Relaxed structures: Fm-3m Au(111) on P2/c NiWO4(010)

6 cells of Au(111) on 1 of NiWO4(010), with [1-21] along [001]; the film is strained by +4.5% and −2.9% in the plane and −1.1% along its normal. The learned potential PET-MAD placed the film on the substrate, for up to three pairs of terminations. DFT then relaxed up to 6 Å on each side of the interface, with the rest of the substrate held and the rest of the film rigid, and the same atoms of each slab alone.

The interface (Au30Ni16O64W16), relaxed in r2SCAN+rVV10:
126
Lattice="4.89 0 0 -0.0401 9.1138 0 0 0 48" pbc="T T F"
O 4.546 1.177 7.234
O 2.77 3.378 7.231
O 4.526 5.735 7.232
O 2.751 7.935 7.231
Ni 1.202 4.556 7.736
Ni 1.182 9.112 7.736
W 3.656 2.277 8.312
W 3.636 6.834 8.312
O 2.158 1.258 8.836
O 0.262 3.3 8.837
O 2.138 5.814 8.837
O 0.242 7.858 8.837
O 4.588 1.259 10.02
O 2.721 3.3 10.016
O 4.567 5.817 10.021
O 2.701 7.857 10.017
W 1.211 2.278 10.487
W 1.191 6.835 10.487
Ni 3.646 4.554 11.335
Ni 3.626 9.111 11.335
O 1.974 1.113 11.603
O 0.451 3.445 11.603
O 1.954 5.67 11.602
O 0.43 8.002 11.604
O 4.423 1.094 13.019
O 2.892 3.463 13.019
O 4.403 5.651 13.019
O 2.871 8.02 13.019
Ni 1.222 0 13.221
Ni 1.202 4.557 13.221
W 3.657 2.278 14.143
W 3.637 6.835 14.143
O 2.094 1.265 14.545
O 0.332 3.292 14.545
O 2.073 5.822 14.545
O 0.311 7.849 14.545
O 4.538 1.265 15.766
O 2.776 3.292 15.766
O 4.518 5.822 15.766
O 2.756 7.849 15.766
W 1.212 2.278 16.168
W 1.192 6.835 16.168
Ni 3.667 0 17.09
Ni 3.647 4.557 17.09
O 1.978 1.094 17.293
O 0.447 3.463 17.293
O 1.958 5.651 17.293
O 0.427 8.02 17.293
O 4.423 1.094 18.652
O 2.892 3.463 18.652
O 4.403 5.651 18.652
O 2.871 8.02 18.652
Ni 1.222 0 18.855
Ni 1.202 4.557 18.855
W 3.657 2.278 19.777
W 3.637 6.835 19.777
O 2.094 1.265 20.179
O 0.332 3.292 20.179
O 2.073 5.822 20.179
O 0.311 7.849 20.179
O 4.538 1.265 21.4
O 2.776 3.292 21.4
O 4.518 5.822 21.4
O 2.756 7.849 21.4
W 1.212 2.278 21.802
W 1.192 6.835 21.802
Ni 3.667 0 22.724
Ni 3.647 4.557 22.724
O 1.978 1.094 22.927
O 0.447 3.463 22.927
O 1.958 5.651 22.927
O 0.427 8.02 22.927
O 4.419 1.097 24.319
O 2.895 3.455 24.313
O 4.401 5.655 24.307
O 2.877 8.018 24.311
Ni 1.223 0 24.513
Ni 1.201 4.554 24.514
W 3.652 2.277 25.444
W 3.64 6.835 25.435
O 2.082 5.833 25.838
O 0.311 7.838 25.844
O 2.094 1.273 25.854
O 0.321 3.279 25.856
O 4.55 1.231 27.097
O 2.759 3.313 27.079
O 4.534 5.795 27.068
O 2.745 7.88 27.079
W 1.204 2.27 27.513
W 1.197 6.839 27.5
Ni 3.646 4.559 28.323
Ni 3.622 9.096 28.387
O 2.08 1.156 28.602
O 0.348 3.412 28.605
O 2.057 5.696 28.571
O 0.331 7.955 28.592
Au 2.902 5.096 31.136
Au 2.86 8.166 31.12
Au 0.418 0.548 31.175
Au 2.885 2.067 31.181
Au 0.44 3.598 31.191
Au 0.412 6.636 31.226
Au 2.156 0.541 33.535
Au 4.602 2.067 33.543
Au 2.149 3.591 33.525
Au 4.587 5.103 33.545
Au 2.146 6.63 33.523
Au 4.571 8.149 33.56
Au 3.887 0.545 35.88
Au 1.435 2.064 35.88
Au 3.873 3.583 35.88
Au 1.422 5.102 35.88
Au 3.86 6.621 35.88
Au 1.408 8.14 35.88
Au 0.696 0.536 38.224
Au 3.134 2.055 38.224
Au 0.682 3.574 38.224
Au 3.12 5.093 38.224
Au 0.669 6.611 38.224
Au 3.107 8.13 38.224
Au 2.396 0.524 40.618
Au 4.834 2.043 40.618
Au 2.382 3.561 40.618
Au 4.821 5.08 40.618
Au 2.369 6.599 40.618
Au 4.807 8.118 40.618

The strained slab of Fm-3m Au(111) alone (Au30), relaxed in r2SCAN+rVV10:
30
Lattice="4.89 0 0 -0.0401 9.1138 0 0 0 23.04" pbc="T T F"
Au 0.412 0.558 6.819
Au 2.85 2.076 6.819
Au 0.399 3.595 6.819
Au 2.837 5.114 6.819
Au 0.386 6.633 6.819
Au 2.824 8.152 6.819
Au 2.125 0.551 9.181
Au 4.564 2.07 9.181
Au 2.112 3.589 9.181
Au 4.55 5.108 9.181
Au 2.099 6.627 9.181
Au 4.537 8.146 9.181
Au 3.842 0.544 11.52
Au 1.39 2.063 11.52
Au 3.829 3.582 11.52
Au 1.377 5.101 11.52
Au 3.815 6.62 11.52
Au 1.363 8.139 11.52
Au 0.651 0.535 13.864
Au 3.089 2.054 13.864
Au 0.637 3.573 13.864
Au 3.076 5.092 13.864
Au 0.624 6.611 13.864
Au 3.062 8.13 13.864
Au 2.351 0.523 16.258
Au 4.789 2.042 16.258
Au 2.337 3.561 16.258
Au 4.776 5.08 16.258
Au 2.324 6.599 16.258
Au 4.762 8.118 16.258
